Relaxed crystal structures

CdPd3O4 (Pm-3n), relaxed in PBE:
{"group": "Pm-3n", "cell": {"a": 5.819}, "sites": [["Cd", "2a", 0, 0, 0], ["Pd", "6c", 0.25, 0, 0.5], ["O", "8e", 0.25, 0.25, 0.25]]}

NaPt3O4 (Pm-3n), relaxed in PBE:
{"group": "Pm-3n", "cell": {"a": 5.756}, "sites": [["Na", "2a", 0, 0, 0], ["Pt", "6c", 0.25, 0, 0.5], ["O", "8e", 0.25, 0.25, 0.25]]}

LiPt3O4 (Pm-3n), relaxed in PBE:
{"group": "Pm-3n", "cell": {"a": 5.717}, "sites": [["Li", "2a", 0, 0, 0], ["Pt", "6c", 0.25, 0, 0.5], ["O", "8e", 0.25, 0.25, 0.25]]}

CaFe3O4 (P42/mmc), relaxed in PBE:
{"group": "P4_2/mmc", "cell": {"a": 5.572, "c": 5.6}, "sites": [["Ca", "2c", 0, 0.5, 0], ["Fe", "2e", 0, 0, 0.25], ["Fe", "4k", 0.2856, 0.5, 0.5], ["O", "8n", 0.2427, 0.2427, 0.25]]}

LaCu3O4 (Pm-3n), relaxed in PBE:
{"group": "Pm-3n", "cell": {"a": 5.793}, "sites": [["La", "2a", 0, 0, 0], ["Cu", "6c", 0.25, 0, 0.5], ["O", "8e", 0.25, 0.25, 0.25]]}

SrCu3O4 (Pm-3n), no spin, relaxed in PBE:
{"group": "Pm-3n", "cell": {"a": 5.729}, "sites": [["Sr", "2a", 0, 0, 0], ["Cu", "6c", 0.25, 0, 0.5], ["O", "8e", 0.25, 0.25, 0.25]]}

LaNi3O4 (Pm-3n), relaxed in PBE:
{"group": "Pm-3n", "cell": {"a": 5.674}, "sites": [["La", "2a", 0, 0, 0], ["Ni", "6c", 0.25, 0, 0.5], ["O", "8e", 0.25, 0.25, 0.25]]}

SrNi3O4 (Pm-3n), relaxed in PBE:
{"group": "Pm-3n", "cell": {"a": 5.588}, "sites": [["Sr", "2a", 0, 0, 0], ["Ni", "6c", 0.25, 0, 0.5], ["O", "8e", 0.25, 0.25, 0.25]]}

CaCr3O4 (Pm-3n), relaxed in PBE:
{"group": "Pm-3n", "cell": {"a": 5.661}, "sites": [["Ca", "2a", 0, 0, 0], ["Cr", "6c", 0.25, 0, 0.5], ["O", "8e", 0.25, 0.25, 0.25]]}

NaIr3O4 (Pm-3n), relaxed in PBE:
{"group": "Pm-3n", "cell": {"a": 5.698}, "sites": [["Na", "2a", 0, 0, 0], ["Ir", "6c", 0.25, 0, 0.5], ["O", "8e", 0.25, 0.25, 0.25]]}

NaRh3O4 (Pm-3n), relaxed in PBE:
{"group": "Pm-3n", "cell": {"a": 5.663}, "sites": [["Na", "2a", 0, 0, 0], ["Rh", "6c", 0.25, 0, 0.5], ["O", "8e", 0.25, 0.25, 0.25]]}
